Relaxed structures from a DFT study of the aqueous equilibrium [Zn(H2O)6]²⁺ + C2H4N4 ⇌ [Zn(C2H4N4)(H2O)5]²⁺ + H2O; ligand, in any protonation state: 3-amino-1,2,4-triazole

They can include metastable forms and fragments. Learned potentials proposed many of the starting structures.

A dissolved species (2 C, 14 H, 4 N, 5 O and 1 Zn atoms, charge +2, singlet), relaxed in B3LYP-D4 in a continuum of water:
26
pbc="F F F"
Zn -0.757 -0.325 0.215
C 0.631 0.63 -2.354
N 0.721 0.442 -0.999
C 1.978 0.812 -0.694
N 2.553 0.766 0.524
N 2.585 1.193 -1.835
N 1.733 1.08 -2.899
H -0.273 0.421 -2.921
H 3.44 1.246 0.653
H 1.917 0.746 1.322
O -2.331 -1.09 1.468
O -1.693 -1.423 -1.38
O -2.087 1.309 -0.204
O 0.393 -2.077 0.722
O -0.001 0.656 2.007
H -2.117 -1.129 2.414
H -2.657 -1.321 -1.434
H 1.354 -1.939 0.774
H -0.384 1.532 2.177
H -2.757 1.481 0.477
H 3.537 1.533 -1.952
H 0.149 -2.498 1.562
H -2.63 -1.984 1.234
H -1.65 2.162 -0.361
H -0.116 0.158 2.833
H -1.538 -2.381 -1.343

A dissolved species (2 C, 12 H, 4 N, 4 O and 1 Zn atoms, charge +2, singlet), relaxed in B3LYP-D4 in a continuum of water:
23
pbc="F F F"
Zn -0.682 -0.255 0.795
C 2.714 -0.726 -1.366
N 2.202 0.251 -2.178
C 0.997 0.602 -1.652
N 0.155 1.504 -2.175
N 0.798 -0.14 -0.559
N 1.89 -0.977 -0.391
H 3.675 -1.207 -1.534
H 0.482 2.131 -2.903
H -0.657 1.772 -1.62
O -1.816 1.407 0.044
O -2.319 -1.447 0.457
O -0.543 0.739 2.591
O 0.348 -1.955 1.617
H 2.635 0.641 -3.015
H -1.823 2.201 0.605
H -2.748 1.23 -0.17
H -2.298 -2.313 0.897
H -3.192 -1.067 0.65
H -0.264 0.211 3.358
H -1.33 1.233 2.878
H 0.582 -1.918 2.558
H 1.196 -1.915 1.114

A dissolved species (2 C, 14 H, 4 N, 5 O and 1 Zn atoms, charge +2, singlet), relaxed in B3LYP-D4 in a continuum of water:
26
pbc="F F F"
Zn 0.141 0.977 -0.186
C -0.344 -2.25 2.303
N -0.661 -2.945 1.166
C -0.574 -2.058 0.136
N -0.856 -2.33 -1.151
N -0.213 -0.879 0.638
N -0.074 -1.011 2.008
H -0.327 -2.695 3.296
H -0.896 -3.299 -1.45
H -0.598 -1.623 -1.839
O -1.953 1.484 -0.19
O 0.477 2.97 -0.858
O 0.346 1.681 1.853
O -0.039 0.33 -2.245
O 2.266 0.615 -0.403
H -0.916 -3.93 1.101
H -2.546 0.738 -0.375
H -2.21 2.179 -0.817
H 1.096 3.052 -1.602
H 0.814 3.574 -0.176
H 0.296 0.818 2.331
H 1.219 2.049 2.063
H 0.792 0.369 -2.747
H -0.689 0.815 -2.779
H 2.622 -0.033 0.227
H 2.827 1.402 -0.304

A dissolved species (2 C, 14 H, 4 N, 5 O and 1 Zn atoms, charge +2, singlet), relaxed in B3LYP-D4 in a continuum of water:
26
pbc="F F F"
Zn -0.939 0.03 0.389
C 1.524 -0.304 -2.876
N 2.554 -0.226 -1.977
C 1.981 -0.121 -0.745
N 2.651 -0.069 0.421
N 0.66 -0.134 -0.903
N 0.382 -0.253 -2.253
H 1.668 -0.395 -3.951
H 2.109 0.157 1.255
H 3.638 0.166 0.411
O 0.254 0.297 2.18
O -2.732 0.138 1.535
O -1.006 2.181 0.188
O -0.976 -2.087 0.798
O -2.195 -0.176 -1.365
H 3.552 -0.248 -2.185
H -1.497 -0.275 -2.057
H 0.143 -0.396 2.853
H 0.114 1.138 2.646
H -3.446 0.65 1.121
H -2.62 0.523 2.42
H -0.133 2.605 0.14
H -1.478 2.646 0.897
H -1.404 -2.348 1.629
H -0.097 -2.499 0.818
H -2.707 -1 -1.387

A dissolved species with 12 outer waters (2 C, 38 H, 4 N, 17 O and 1 Zn atoms, charge +2, singlet), relaxed in B3LYP-D4 in a continuum of water:
62
pbc="F F F"
Zn 0.295 0.424 -0.688
C 1.755 0.651 -3.417
N 1.833 0.779 -2.058
C 3.114 1.121 -1.834
N 3.683 1.318 -0.622
N 3.75 1.184 -3.018
N 2.888 0.884 -4.037
H 0.838 0.379 -3.934
H 4.585 1.785 -0.601
H 3.03 1.553 0.129
O -1.179 0.008 0.863
O -0.901 -0.741 -2.012
O -0.832 2.101 -1.433
O 1.39 -1.291 0.011
O 1.204 1.714 0.837
H -0.751 0.105 1.747
H -1.826 -0.416 -1.975
H 2.306 -1.105 0.266
H 0.722 2.575 0.833
H -1.767 1.841 -1.58
H 4.741 1.428 -3.2
H 1.013 -1.86 0.733
H -1.519 -0.929 0.821
H -0.825 2.844 -0.786
H 1.032 1.326 1.725
H -0.929 -1.713 -1.843
O 1.153 -1.857 4.287
H 2.102 -1.937 4.479
H 0.706 -2.116 5.109
O -1.017 -3.429 -1.517
H -0.268 -3.948 -1.122
H -1.446 -4.014 -2.16
O -3.248 0.769 -1.764
H -3.97 0.969 -2.378
H -3.589 0.956 -0.859
O -2.725 3.733 2.008
H -3.082 2.875 1.669
H -2.605 3.598 2.96
O 0.342 -2.956 1.87
H -0.622 -2.817 1.772
H 0.59 -2.652 2.772
O -2.182 -2.479 0.791
H -3.15 -2.306 0.713
H -1.904 -2.876 -0.067
O -4.833 -1.823 0.423
H -5.364 -1.724 1.229
H -4.789 -0.929 0.049
O -0.433 3.896 0.589
H -0.18 4.822 0.456
H -1.243 3.904 1.166
O 0.946 -4.744 -0.157
H 0.86 -4.192 0.653
H 1.839 -4.566 -0.488
O 0.274 0.488 3.13
H 0.621 -0.31 3.595
H -0.089 1.063 3.82
O -3.541 1.339 0.911
H -4.164 0.844 1.465
H -2.682 0.845 0.972
O 6.458 1.876 -3.441
H 7.005 1.148 -3.777
H 6.58 2.589 -4.088

A dissolved species with 12 outer waters (2 C, 38 H, 4 N, 17 O and 1 Zn atoms, charge +2, singlet), relaxed in B3LYP-D4 in a continuum of water:
62
pbc="F F F"
Zn -0.275 -0.42 0.22
C 2.808 -1.126 -2.497
N 3.62 -0.647 -1.513
C 2.811 -0.419 -0.444
N 3.218 0.114 0.743
N 1.566 -0.738 -0.769
N 1.571 -1.189 -2.076
H 3.161 -1.419 -3.484
H 2.569 -0.085 1.512
H 4.202 -0.019 0.971
O 0.681 -0.277 2.111
O -2.228 -0.044 1
O -0.09 1.668 -0.235
O -0.562 -2.547 0.625
O -1.19 -0.726 -1.75
H 4.651 -0.493 -1.56
H -0.424 -0.967 -2.308
H 0.571 -1.059 2.693
H 0.569 0.553 2.65
H -2.765 0.323 0.256
H -2.22 0.678 1.672
H 0.67 2.125 0.203
H -0.869 2.252 -0.105
H -0.132 -2.819 1.466
H -0.185 -3.098 -0.109
H -1.856 -1.453 -1.847
O 6.366 -0.204 -1.523
H 6.905 -0.954 -1.824
H 6.649 0.539 -2.08
O 0.485 2.125 3.276
H 1.014 2.525 2.551
H -0.456 2.301 3.048
O -3.277 -2.815 0.807
H -2.289 -2.837 0.806
H -3.453 -1.897 1.075
O 3.209 5.053 0.026
H 3.079 5.821 0.605
H 2.831 5.326 -0.826
O 0.443 -2.812 3.184
H -0.202 -3.088 3.854
H 1.268 -3.265 3.42
O -3.265 -2.493 -1.884
H -3.349 -2.713 -0.917
H -3.226 -3.342 -2.349
O 2.035 2.778 1.039
H 2.463 3.587 0.67
H 2.661 2.037 0.9
O -2.402 3.215 0.041
H -2.491 4.087 -0.371
H -2.918 2.582 -0.514
O -2.184 2.237 2.561
H -2.355 2.763 1.743
H -2.893 2.464 3.182
O -5.281 -0.639 -2.228
H -4.635 -1.385 -2.213
H -5.517 -0.526 -3.161
O 0.442 -3.805 -1.555
H -0.27 -4.108 -2.14
H 0.779 -2.983 -1.971
O -3.344 1.053 -1.286
H -4.12 0.554 -1.641
H -2.569 0.656 -1.73
